Relaxed structures from a DFT study of these cases:
- bis(ethylbenzene)molybdenum adsorbed on a full inhibitor layer of trimethoxy(propyl)silane (bound by Si(nPr)(OMe)3 → SiC5H13O2* + CH3O*; 1.7 per nm²) on bare TiN(100)
- the reaction Mo(PhEt)2 → C16H19Mo* + H* (by C-H scission, on the surface's metal atoms; Mo(PhEt)2 = bis(ethylbenzene)molybdenum) at a full inhibitor layer of trimethoxy(propyl)silane (bound by Si(nPr)(OMe)3 → SiC5H13O2* + CH3O*; 1.7 per nm²) on bare TiN(100)
- the reaction Mo(PhEt)2 → Mo(PhEt)* + PhEt* (Mo(PhEt)2 = bis(ethylbenzene)molybdenum) at a full inhibitor layer of trimethoxy(propyl)silane (bound by Si(nPr)(OMe)3 → SiC5H13O2* + CH3O*; 1.7 per nm²) on bare TiN(100)
- the reaction [CH3O]* + Mo(PhEt)2 → [CH3O]Mo(PhEt)* + PhEt (Mo(PhEt)2 = bis(ethylbenzene)molybdenum) at a full inhibitor layer of trimethoxy(propyl)silane (bound by Si(nPr)(OMe)3 → SiC5H13O2* + CH3O*; 1.7 per nm²) on bare TiN(100)
- bis(ethylbenzene)molybdenum adsorbed on a full inhibitor layer of trimethoxy(propyl)silane (bound by Si(nPr)(OMe)3 → SiC5H13O2* + CH3O*; 1.7 per nm²), less one molecule per cell, on bare TiN(100)
- the reaction Mo(PhEt)2 → C16H19Mo* + H* (by C-H scission, on the surface's metal atoms; Mo(PhEt)2 = bis(ethylbenzene)molybdenum) at a full inhibitor layer of trimethoxy(propyl)silane (bound by Si(nPr)(OMe)3 → SiC5H13O2* + CH3O*; 1.7 per nm²), less one molecule per cell, on bare TiN(100)
- the reaction Mo(PhEt)2 → Mo(PhEt)* + PhEt* (Mo(PhEt)2 = bis(ethylbenzene)molybdenum) at a full inhibitor layer of trimethoxy(propyl)silane (bound by Si(nPr)(OMe)3 → SiC5H13O2* + CH3O*; 1.7 per nm²), less one molecule per cell, on bare TiN(100)
- the reaction [CH3O]* + Mo(PhEt)2 → [CH3O]Mo(PhEt)* + PhEt (Mo(PhEt)2 = bis(ethylbenzene)molybdenum) at a full inhibitor layer of trimethoxy(propyl)silane (bound by Si(nPr)(OMe)3 → SiC5H13O2* + CH3O*; 1.7 per nm²), less one molecule per cell, on bare TiN(100)

They can include metastable forms and reference structures, such as a clean host or a free molecule. Learned potentials proposed many of the starting structures, and made any amorphous part.

A slab (C34H68MoN80O9Si3Ti80), relaxed in r2SCAN+rVV10 with the first 80 atoms held:
275
Lattice="13.3585 0 0 0 13.3585 0 0 0 30" pbc="T T F"
N 0 0 6
N 6.679 0 6
Ti 4.676 0.668 6
Ti 11.355 0.668 6
N 2.672 1.336 6
N 9.351 1.336 6
Ti 0.668 2.004 6
Ti 7.347 2.004 6
N 5.343 2.672 6
N 12.023 2.672 6
Ti 3.34 3.34 6
Ti 10.019 3.34 6
N 1.336 4.008 6
N 8.015 4.008 6
Ti 6.011 4.676 6
Ti 12.691 4.676 6
N 4.008 5.343 6
N 10.687 5.343 6
Ti 2.004 6.011 6
Ti 8.683 6.011 6
N 0 6.679 6
N 6.679 6.679 6
Ti 4.676 7.347 6
Ti 11.355 7.347 6
N 2.672 8.015 6
N 9.351 8.015 6
Ti 0.668 8.683 6
Ti 7.347 8.683 6
N 5.343 9.351 6
N 12.023 9.351 6
Ti 3.34 10.019 6
Ti 10.019 10.019 6
N 1.336 10.687 6
N 8.015 10.687 6
Ti 6.011 11.355 6
Ti 12.691 11.355 6
N 4.008 12.023 6
N 10.687 12.023 6
Ti 2.004 12.691 6
Ti 8.683 12.691 6
Ti 0 0 8.112
Ti 6.679 0 8.112
N 4.676 0.668 8.112
N 11.355 0.668 8.112
Ti 2.672 1.336 8.112
Ti 9.351 1.336 8.112
N 0.668 2.004 8.112
N 7.347 2.004 8.112
Ti 5.343 2.672 8.112
Ti 12.023 2.672 8.112
N 3.34 3.34 8.112
N 10.019 3.34 8.112
Ti 1.336 4.008 8.112
Ti 8.015 4.008 8.112
N 6.011 4.676 8.112
N 12.691 4.676 8.112
Ti 4.008 5.343 8.112
Ti 10.687 5.343 8.112
N 2.004 6.011 8.112
N 8.683 6.011 8.112
Ti 0 6.679 8.112
Ti 6.679 6.679 8.112
N 4.676 7.347 8.112
N 11.355 7.347 8.112
Ti 2.672 8.015 8.112
Ti 9.351 8.015 8.112
N 0.668 8.683 8.112
N 7.347 8.683 8.112
Ti 5.343 9.351 8.112
Ti 12.023 9.351 8.112
N 3.34 10.019 8.112
N 10.019 10.019 8.112
Ti 1.336 10.687 8.112
Ti 8.015 10.687 8.112
N 6.011 11.355 8.112
N 12.691 11.355 8.112
Ti 4.008 12.023 8.112
Ti 10.687 12.023 8.112
N 2.004 12.691 8.112
N 8.683 12.691 8.112
Ti 3.342 10.004 10.112
N 0.004 0.001 10.239
N 6.68 -0.001 10.237
Ti 4.659 0.683 10.223
Ti 11.364 0.677 10.216
N 9.351 1.335 10.232
Ti 0.659 2.035 10.22
Ti 7.34 1.997 10.209
N 5.335 2.673 10.238
N 12.035 2.665 10.247
Ti 3.319 3.331 10.217
Ti 10.061 3.323 10.221
N 1.337 4.015 10.222
N 8.012 4 10.232
Ti 5.969 4.673 10.196
Ti 12.708 4.65 10.232
N 10.701 5.344 10.233
Ti 2.013 6.01 10.242
Ti 8.69 6.003 10.218
N 6.67 6.679 10.222
Ti 4.651 7.357 10.22
Ti 11.373 7.352 10.225
N 9.351 8.019 10.234
Ti 7.322 8.693 10.222
N 5.327 9.356 10.25
Ti 10.044 10.03 10.2
N 8.016 10.688 10.225
Ti 12.668 11.339 10.234
Ti 5.992 11.364 10.236
N 3.997 12.013 10.242
Ti 2.019 12.719 10.214
Ti 8.707 12.689 10.204
N 2.659 1.342 10.266
N 4.002 5.344 10.268
N 0.008 6.667 10.258
N 2.67 8.022 10.256
Ti 0.671 8.675 10.252
N 12.026 9.344 10.25
N 1.342 10.693 10.254
N 10.692 12.03 10.255
Ti 9.452 1.32 12.207
Ti 8.032 4.1 12.197
Ti 10.667 5.243 12.207
Ti 6.667 6.666 12.201
Ti 9.238 8.03 12.209
Ti 1.296 10.703 12.244
Ti 8.034 10.704 12.201
Ti 4.003 12.09 12.236
Ti 13.344 13.349 12.222
N 4.673 0.66 12.324
N 0.656 1.998 12.34
Ti 5.229 2.703 12.269
N 3.345 3.333 12.334
N 6.04 4.668 12.279
N 12.679 4.67 12.32
Ti 0.091 6.649 12.303
N 4.686 7.37 12.311
Ti 2.641 7.925 12.322
Ti 5.478 9.348 12.318
Ti 12.047 9.468 12.297
N 9.998 10.01 12.315
N 1.99 12.693 12.326
N 8.672 12.702 12.318
Ti 6.657 13.236 12.263
N 11.362 0.676 12.351
N 10.023 3.33 12.378
Ti 1.373 4.013 12.389
N 2.021 6.014 12.387
N 8.679 6.008 12.393
N 0.663 8.691 12.374
N 7.353 8.685 12.402
N 6.008 11.349 12.385
N 12.711 11.369 12.394
Ti 2.629 1.319 12.517
Ti 4.037 5.37 12.494
Ti 10.655 11.999 12.487
N 7.397 2.022 12.628
Ti 12.06 2.657 12.573
N 11.299 7.323 12.623
N 3.273 10.152 12.957
H 1.436 4.051 14.137
Si 7.112 1.836 14.294
Si 11.529 7.427 14.306
O 2.695 1.175 14.376
O 4.368 5.384 14.355
O 10.579 11.988 14.373
O 6.748 0.218 14.514
O 5.681 2.641 14.477
O 2.817 8.141 14.531
O 11.69 9.058 14.544
Si 3.544 9.64 14.541
H 12.586 3.833 14.646
O 13.018 6.745 14.562
H 5.884 6.759 14.628
O 5.206 9.423 14.555
C 12.114 2.855 14.764
H 8.385 7.194 14.832
H 6.339 5.048 14.86
H 2.327 12.592 14.914
H 4.048 13.063 14.896
H 11.028 0.531 15.018
C 5.518 5.774 14.993
H 8.52 12.578 15.026
C 3.02 0.062 15.12
H 7.009 11.652 15.103
H 11.109 3.04 15.168
H 8.803 3.352 15.168
H 12.336 12.726 15.179
C 11.236 12.837 15.242
H 0.389 1.493 15.274
H 3.919 3.171 15.327
H 10.264 5.587 15.287
H 7.089 9.259 15.316
C 7.464 12.62 15.307
H 9.268 1.698 15.394
H 2.567 6.285 15.357
C 8.411 2.38 15.499
H 0.801 5.324 15.493
C 10.36 6.656 15.537
C 4.864 2.753 15.648
C 13.31 5.956 15.731
C 2.747 7.301 15.686
C 6.062 9.289 15.68
C 12.956 2.056 15.781
C 8.976 7.261 15.754
H 1.049 9.618 15.791
C 11.615 9.706 15.813
H 12.31 10.54 15.819
H 2.179 2.759 15.901
H 12.472 5.312 15.977
H 9.072 8.327 15.987
H 10.608 10.095 15.966
H 4.718 1.773 16.104
H 5.357 5.889 16.078
H 1.128 11.326 16.14
H 2.975 0.284 16.197
H 3.693 7.323 16.232
H 5.851 8.363 16.218
C 3.058 10.35 16.194
H 12.326 1.337 16.309
H 1.949 7.653 16.34
H 10.949 12.637 16.289
H 5.341 3.427 16.36
H 5.939 10.135 16.361
C 1.539 10.355 16.439
H 3.503 11.323 16.416
H 7.351 12.854 16.368
H 10.89 6.662 16.499
H 8.097 5.492 16.638
H 0.167 6.613 16.577
H 11.883 9.007 16.612
C 1.639 3.218 16.717
C 0.258 2.925 16.82
C 8.246 6.547 16.886
H 3.522 9.655 16.909
C 8.009 2.463 16.978
H 7.285 3.272 17.114
H 7.267 6.981 17.091
H 7.495 1.548 17.291
H 3.325 4.334 17.516
H 9.704 3.647 17.598
C 2.272 4.102 17.626
H 9.949 1.909 17.757
H 8.832 6.589 17.809
C 9.213 2.71 17.873
C 12.888 3.493 17.896
C 1.18 10.063 17.891
H 1.616 12.923 17.855
H 11.838 3.251 18.011
H 12.631 12.707 18.046
H 0.105 10.141 18.064
H 1.493 9.053 18.171
H 3.765 0.639 18.556
H 1.676 10.761 18.569
C 1.645 0.182 18.747
C 1.524 4.696 18.672
Mo 1.305 2.422 18.834
C 0.15 4.381 18.814
H 8.933 2.769 18.927
H 11.714 0.471 19.035
C 2.862 0.803 19.134
C 12.522 13.091 19.065
H 2.004 5.366 19.376
C 0.445 0.409 19.467
H 12.935 4.813 19.626
H 11.236 11.443 19.673
C 12.136 11.957 20.017
H 12.939 11.224 20.099
C 2.889 1.644 20.276
C 0.484 1.271 20.599
H 3.812 2.133 20.569
C 1.701 1.876 21.007
H 11.941 12.344 21.019
H 12.93 1.468 21.151
H 1.714 2.539 21.865

A slab (C34H68MoN80O9Si3Ti80), relaxed in r2SCAN+rVV10 with the first 80 atoms held:
275
Lattice="13.3585 0 0 0 13.3585 0 0 0 30" pbc="T T F"
N 0 0 6
N 6.679 0 6
Ti 4.676 0.668 6
Ti 11.355 0.668 6
N 2.672 1.336 6
N 9.351 1.336 6
Ti 0.668 2.004 6
Ti 7.347 2.004 6
N 5.343 2.672 6
N 12.023 2.672 6
Ti 3.34 3.34 6
Ti 10.019 3.34 6
N 1.336 4.008 6
N 8.015 4.008 6
Ti 6.011 4.676 6
Ti 12.691 4.676 6
N 4.008 5.343 6
N 10.687 5.343 6
Ti 2.004 6.011 6
Ti 8.683 6.011 6
N 0 6.679 6
N 6.679 6.679 6
Ti 4.676 7.347 6
Ti 11.355 7.347 6
N 2.672 8.015 6
N 9.351 8.015 6
Ti 0.668 8.683 6
Ti 7.347 8.683 6
N 5.343 9.351 6
N 12.023 9.351 6
Ti 3.34 10.019 6
Ti 10.019 10.019 6
N 1.336 10.687 6
N 8.015 10.687 6
Ti 6.011 11.355 6
Ti 12.691 11.355 6
N 4.008 12.023 6
N 10.687 12.023 6
Ti 2.004 12.691 6
Ti 8.683 12.691 6
Ti 0 0 8.112
Ti 6.679 0 8.112
N 4.676 0.668 8.112
N 11.355 0.668 8.112
Ti 2.672 1.336 8.112
Ti 9.351 1.336 8.112
N 0.668 2.004 8.112
N 7.347 2.004 8.112
Ti 5.343 2.672 8.112
Ti 12.023 2.672 8.112
N 3.34 3.34 8.112
N 10.019 3.34 8.112
Ti 1.336 4.008 8.112
Ti 8.015 4.008 8.112
N 6.011 4.676 8.112
N 12.691 4.676 8.112
Ti 4.008 5.343 8.112
Ti 10.687 5.343 8.112
N 2.004 6.011 8.112
N 8.683 6.011 8.112
Ti 0 6.679 8.112
Ti 6.679 6.679 8.112
N 4.676 7.347 8.112
N 11.355 7.347 8.112
Ti 2.672 8.015 8.112
Ti 9.351 8.015 8.112
N 0.668 8.683 8.112
N 7.347 8.683 8.112
Ti 5.343 9.351 8.112
Ti 12.023 9.351 8.112
N 3.34 10.019 8.112
N 10.019 10.019 8.112
Ti 1.336 10.687 8.112
Ti 8.015 10.687 8.112
N 6.011 11.355 8.112
N 12.691 11.355 8.112
Ti 4.008 12.023 8.112
Ti 10.687 12.023 8.112
N 2.004 12.691 8.112
N 8.683 12.691 8.112
Ti 3.345 10.004 10.108
N 0.009 0.003 10.234
Ti 4.663 0.68 10.231
Ti 11.361 0.674 10.203
N 9.346 1.337 10.236
Ti 0.668 2.036 10.214
Ti 7.335 1.996 10.178
N 5.336 2.67 10.244
N 12.033 2.665 10.241
Ti 3.32 3.331 10.221
Ti 10.051 3.327 10.214
N 1.336 4.016 10.228
N 8.007 3.999 10.239
Ti 5.967 4.669 10.202
Ti 12.708 4.653 10.231
N 10.698 5.346 10.234
Ti 2.013 6.009 10.245
Ti 8.686 6.006 10.221
N 6.667 6.679 10.224
Ti 4.65 7.359 10.219
Ti 11.368 7.354 10.225
N 9.348 8.022 10.235
Ti 7.322 8.697 10.224
N 12.03 9.346 10.233
N 5.329 9.357 10.25
Ti 10.046 10.033 10.208
N 8.018 10.69 10.229
Ti 12.674 11.339 10.228
N 4.003 12.013 10.247
Ti 2.026 12.712 10.217
Ti 8.711 12.686 10.206
N 6.684 0 10.252
N 2.663 1.34 10.264
N 4.001 5.345 10.269
N 0.007 6.67 10.258
N 2.67 8.021 10.252
Ti 0.675 8.678 10.252
N 1.347 10.693 10.25
Ti 5.995 11.366 10.25
N 10.695 12.029 10.255
Ti 9.444 1.316 12.215
Ti 8.03 4.097 12.209
Ti 10.661 5.254 12.21
Ti 6.665 6.665 12.205
Ti 9.235 8.023 12.213
Ti 1.328 10.7 12.25
Ti 8.043 10.708 12.21
Ti 13.348 13.348 12.213
N 4.675 0.647 12.33
N 11.359 0.659 12.301
N 0.655 2 12.315
Ti 5.216 2.705 12.282
N 3.338 3.337 12.342
N 10.013 3.339 12.35
N 6.03 4.665 12.296
Ti 0.073 6.644 12.287
N 4.68 7.374 12.297
Ti 2.638 7.943 12.324
Ti 5.466 9.348 12.326
Ti 12.059 9.475 12.273
N 10.01 10.012 12.323
Ti 4.003 12.069 12.252
N 1.994 12.692 12.329
N 8.695 12.699 12.316
Ti 6.673 13.243 12.288
Ti 1.358 4.01 12.406
N 12.671 4.667 12.358
N 2.009 6.019 12.388
N 8.676 6.008 12.397
N 0.666 8.689 12.376
N 7.35 8.687 12.397
N 6.018 11.351 12.41
N 12.725 11.371 12.381
Ti 2.63 1.318 12.508
Ti 12.044 2.673 12.481
Ti 4.029 5.378 12.492
Ti 10.68 12.03 12.519
N 11.304 7.34 12.622
N 7.401 2.041 12.724
N 3.285 10.138 13.053
H 1.407 3.998 14.172
Si 11.5 7.54 14.304
O 2.649 1.219 14.372
Si 7.025 1.894 14.374
O 4.339 5.467 14.354
O 10.582 12.015 14.403
O 6.88 0.234 14.529
O 5.501 2.544 14.489
H 5.878 6.829 14.523
O 2.791 8.08 14.536
O 11.896 9.156 14.462
C 11.781 2.423 14.621
O 5.239 9.304 14.561
Si 3.575 9.546 14.618
O 12.851 6.703 14.735
H 8.583 11.57 14.693
H 10.821 1.915 14.784
H 3.422 12.723 14.814
H 0.49 1.785 14.897
H 6.289 5.142 14.935
H 11.662 3.443 15.007
C 5.483 5.893 14.977
H 2.154 6.196 15.023
H 9.143 7.634 14.969
H 0.484 9.46 15.092
H 7.186 9.64 15.078
H 5.845 11.933 15.088
H 1.691 12.925 15.134
C 2.661 0.093 15.154
C 9.576 11.464 15.174
H 3.829 3.373 15.323
H 0.175 4.852 15.312
H 9.821 6.08 15.345
H 12.688 10.82 15.32
H 12.624 0.608 15.4
C 12.879 1.677 15.388
H 9.115 2.739 15.404
C 10.039 7.156 15.396
C 12.823 9.739 15.378
H 9.748 10.39 15.356
C 2.372 7.133 15.527
C 6.256 9.316 15.551
C 6.229 12.843 15.551
C 8.064 2.675 15.702
C 4.723 2.854 15.654
C 12.922 5.658 15.723
H 7.714 3.716 15.772
H 5.396 0.041 15.983
H 11.927 5.279 15.963
H 5.305 6.129 16.041
H 1.479 7.513 16.018
H 6.399 8.315 15.962
H 2.241 11.029 15.955
H 9.503 11.97 16.149
H 2.875 0.34 16.204
H 4.445 1.937 16.174
C 3.132 10.442 16.206
H 5.305 3.496 16.32
H 3.165 6.966 16.257
H 6.947 12.582 16.333
H 12.624 9.396 16.397
H 6.003 10 16.362
H 3.91 11.195 16.393
H 1.745 2.737 16.534
H 0.02 6.05 16.635
C 13.036 2.189 16.797
C 10.197 7.6 16.857
H 10.288 8.691 16.895
H 8.568 1.101 17.088
C 7.958 2.012 17.086
C 0.908 2.747 17.226
H 0.621 12.005 17.222
H 6.932 1.687 17.29
H 11.128 7.2 17.273
H 8.086 7.556 17.347
H 11 1.764 17.377
H 4.485 8.232 17.427
H 2.04 8.964 17.354
H 11.571 11.966 17.354
C 2.85 9.678 17.512
C 11.939 2.204 17.697
H 8.944 6.061 17.722
C 9.028 7.15 17.725
H 9.397 3.353 17.994
C 4.052 8.964 18.112
H 2.77 12.905 18.141
C 8.404 2.949 18.201
H 2.471 10.394 18.246
C 0.651 12.421 18.225
H 7.714 3.792 18.288
H 4.84 9.676 18.373
C 11.562 11.824 18.44
C 1.033 3.338 18.51
H 9.402 11.905 18.51
H 11.603 10.737 18.605
C 1.869 12.938 18.742
Mo 0.28 1.203 18.817
H 1.979 3.768 18.821
H 9.143 7.476 18.76
H 10.198 0.086 18.885
C 12.046 2.811 18.976
H 3.773 8.436 19.025
C 10.258 12.361 19.013
C 12.818 12.441 19.002
H 8.437 2.442 19.169
C 13.273 3.39 19.377
H 11.195 2.824 19.648
C 1.906 0.153 20.033
H 10.16 12.144 20.078
C 12.87 13.026 20.295
H 2.83 0.568 20.418
H 0.006 3.843 20.358
C 0.72 0.215 20.804
H 11.972 13.088 20.896
H 0.733 0.669 21.788

A slab (C18H48N80O9Si3Ti80), relaxed in r2SCAN+rVV10 with the first 80 atoms held:
238
Lattice="13.3585 0 0 0 13.3585 0 0 0 25" pbc="T T F"
N 0 0 6
N 6.679 0 6
Ti 4.676 0.668 6
Ti 11.355 0.668 6
N 2.672 1.336 6
N 9.351 1.336 6
Ti 0.668 2.004 6
Ti 7.347 2.004 6
N 5.343 2.672 6
N 12.023 2.672 6
Ti 3.34 3.34 6
Ti 10.019 3.34 6
N 1.336 4.008 6
N 8.015 4.008 6
Ti 6.011 4.676 6
Ti 12.691 4.676 6
N 4.008 5.343 6
N 10.687 5.343 6
Ti 2.004 6.011 6
Ti 8.683 6.011 6
N 0 6.679 6
N 6.679 6.679 6
Ti 4.676 7.347 6
Ti 11.355 7.347 6
N 2.672 8.015 6
N 9.351 8.015 6
Ti 0.668 8.683 6
Ti 7.347 8.683 6
N 5.343 9.351 6
N 12.023 9.351 6
Ti 3.34 10.019 6
Ti 10.019 10.019 6
N 1.336 10.687 6
N 8.015 10.687 6
Ti 6.011 11.355 6
Ti 12.691 11.355 6
N 4.008 12.023 6
N 10.687 12.023 6
Ti 2.004 12.691 6
Ti 8.683 12.691 6
Ti 0 0 8.112
Ti 6.679 0 8.112
N 4.676 0.668 8.112
N 11.355 0.668 8.112
Ti 2.672 1.336 8.112
Ti 9.351 1.336 8.112
N 0.668 2.004 8.112
N 7.347 2.004 8.112
Ti 5.343 2.672 8.112
Ti 12.023 2.672 8.112
N 3.34 3.34 8.112
N 10.019 3.34 8.112
Ti 1.336 4.008 8.112
Ti 8.015 4.008 8.112
N 6.011 4.676 8.112
N 12.691 4.676 8.112
Ti 4.008 5.343 8.112
Ti 10.687 5.343 8.112
N 2.004 6.011 8.112
N 8.683 6.011 8.112
Ti 0 6.679 8.112
Ti 6.679 6.679 8.112
N 4.676 7.347 8.112
N 11.355 7.347 8.112
Ti 2.672 8.015 8.112
Ti 9.351 8.015 8.112
N 0.668 8.683 8.112
N 7.347 8.683 8.112
Ti 5.343 9.351 8.112
Ti 12.023 9.351 8.112
N 3.34 10.019 8.112
N 10.019 10.019 8.112
Ti 1.336 10.687 8.112
Ti 8.015 10.687 8.112
N 6.011 11.355 8.112
N 12.691 11.355 8.112
Ti 4.008 12.023 8.112
Ti 10.687 12.023 8.112
N 2.004 12.691 8.112
N 8.683 12.691 8.112
N 6.683 0.002 10.238
Ti 11.348 0.643 10.201
Ti 4.657 0.695 10.23
N 9.349 1.335 10.233
Ti 0.699 1.993 10.202
Ti 7.339 1.996 10.199
N 5.345 2.674 10.246
N 12.038 2.663 10.235
Ti 3.348 3.328 10.221
Ti 10.019 3.334 10.224
N 1.338 4.009 10.233
N 8.001 4 10.235
Ti 5.973 4.67 10.212
Ti 12.691 4.693 10.217
N 10.689 5.347 10.228
Ti 2.025 6.024 10.241
Ti 8.689 6.004 10.218
N 0.007 6.673 10.233
N 6.672 6.677 10.228
Ti 4.656 7.349 10.219
Ti 11.364 7.352 10.212
N 2.669 8.02 10.247
N 9.351 8.022 10.235
Ti 0.66 8.665 10.247
Ti 7.33 8.691 10.227
N 12.023 9.348 10.235
N 5.336 9.354 10.242
Ti 3.344 10.002 10.18
Ti 10.044 10.039 10.207
N 1.336 10.69 10.237
N 8.02 10.688 10.228
Ti 12.667 11.345 10.226
Ti 6.006 11.368 10.232
N 4.004 12.021 10.229
Ti 2.016 12.714 10.205
Ti 8.708 12.688 10.207
N 0.001 13.356 10.232
N 2.671 1.341 10.264
N 4.004 5.342 10.264
N 10.689 12.025 10.261
Ti 9.454 1.315 12.215
Ti 12.045 2.683 12.21
Ti 1.357 4.001 12.217
Ti 8.04 4.096 12.212
Ti 10.655 5.243 12.207
Ti 6.663 6.663 12.211
Ti 9.238 8.027 12.211
Ti 1.274 10.71 12.205
Ti 8.042 10.702 12.21
Ti 4.012 12.114 12.202
Ti 13.343 13.353 12.219
Ti 5.212 2.712 12.286
N 3.323 3.34 12.345
N 6.028 4.672 12.317
Ti 0.085 6.63 12.267
N 4.68 7.367 12.318
Ti 2.63 7.914 12.295
Ti 5.477 9.35 12.285
Ti 12.041 9.466 12.274
N 10.008 10.006 12.329
N 1.995 12.682 12.337
N 8.689 12.699 12.327
Ti 6.675 13.237 12.265
N 4.675 0.668 12.352
N 11.367 0.683 12.357
N 0.655 2.007 12.353
N 10.024 3.327 12.401
N 12.685 4.658 12.37
N 2.001 5.99 12.414
N 8.679 6.01 12.397
N 0.657 8.69 12.362
N 7.356 8.684 12.415
N 6.014 11.356 12.378
N 12.706 11.368 12.39
Ti 2.63 1.31 12.522
Ti 4.016 5.373 12.483
Ti 10.673 12.021 12.529
N 11.306 7.318 12.621
N 7.394 2.027 12.667
N 3.324 10.069 12.7
Si 7.082 1.838 14.32
Si 11.581 7.441 14.287
O 2.601 1.244 14.422
O 4.225 5.441 14.392
Si 3.466 9.798 14.367
O 10.575 11.969 14.418
O 6.792 0.193 14.495
O 11.855 9.067 14.505
O 5.627 2.596 14.551
O 13.053 6.708 14.601
H 5.763 6.801 14.619
O 2.703 8.343 14.581
O 5.106 9.548 14.56
H 1.733 11.309 14.913
H 0.862 0.255 14.973
H 6.182 5.106 14.972
C 5.372 5.851 15.039
H 9.281 7.07 14.954
H 9.561 10.28 15.036
H 8.594 11.78 14.976
H 4.796 0.109 15.056
H 9.355 2.277 15.051
H 12.576 4.728 15.061
H 5.711 11.939 15.103
H 0.853 2.009 15.219
H 0.922 5.196 15.221
H 6.947 8.953 15.187
H 0.394 9.42 15.229
C 9.597 11.372 15.197
C 1.501 1.118 15.25
H 3.225 12.064 15.294
C 5.755 13.007 15.312
C 13.252 5.526 15.379
H 10.258 5.726 15.448
C 10.243 6.826 15.43
H 12.562 10.758 15.385
C 2.685 11.12 15.433
C 8.378 2.369 15.548
C 12.718 9.681 15.461
H 4.151 3.574 15.556
H 2.843 6.553 15.555
C 6.002 9.277 15.629
H 8.262 3.445 15.745
C 4.91 2.825 15.77
C 2.582 7.585 15.787
H 4.431 1.907 16.106
H 5.184 6.04 16.11
H 1.555 7.654 16.15
H 6.176 10.178 16.222
H 1.812 0.962 16.296
H 5.62 8.483 16.275
H 9.791 11.543 16.268
H 13.102 5.744 16.439
H 5.983 13.169 16.37
H 5.599 3.201 16.533
H 12.471 9.343 16.472
H 8.488 0.515 16.637
H 3.261 7.968 16.555
H 10.218 8.474 16.82
C 8.416 1.582 16.865
C 10.247 7.38 16.859
C 2.385 10.911 16.922
H 1.819 9.986 17.067
H 10.532 1.821 17.222
H 8.121 7.143 17.184
H 1.729 11.721 17.255
H 7.477 1.72 17.413
H 11.181 7.115 17.367
H 4.268 10.034 17.571
C 9.589 1.994 17.745
H 9.083 5.776 17.74
C 9.062 6.867 17.668
H 4.226 11.793 17.65
C 3.629 10.889 17.799
H 9.537 3.056 17.996
H 9.612 1.428 18.679
H 9.054 7.273 18.682
H 3.367 10.831 18.857
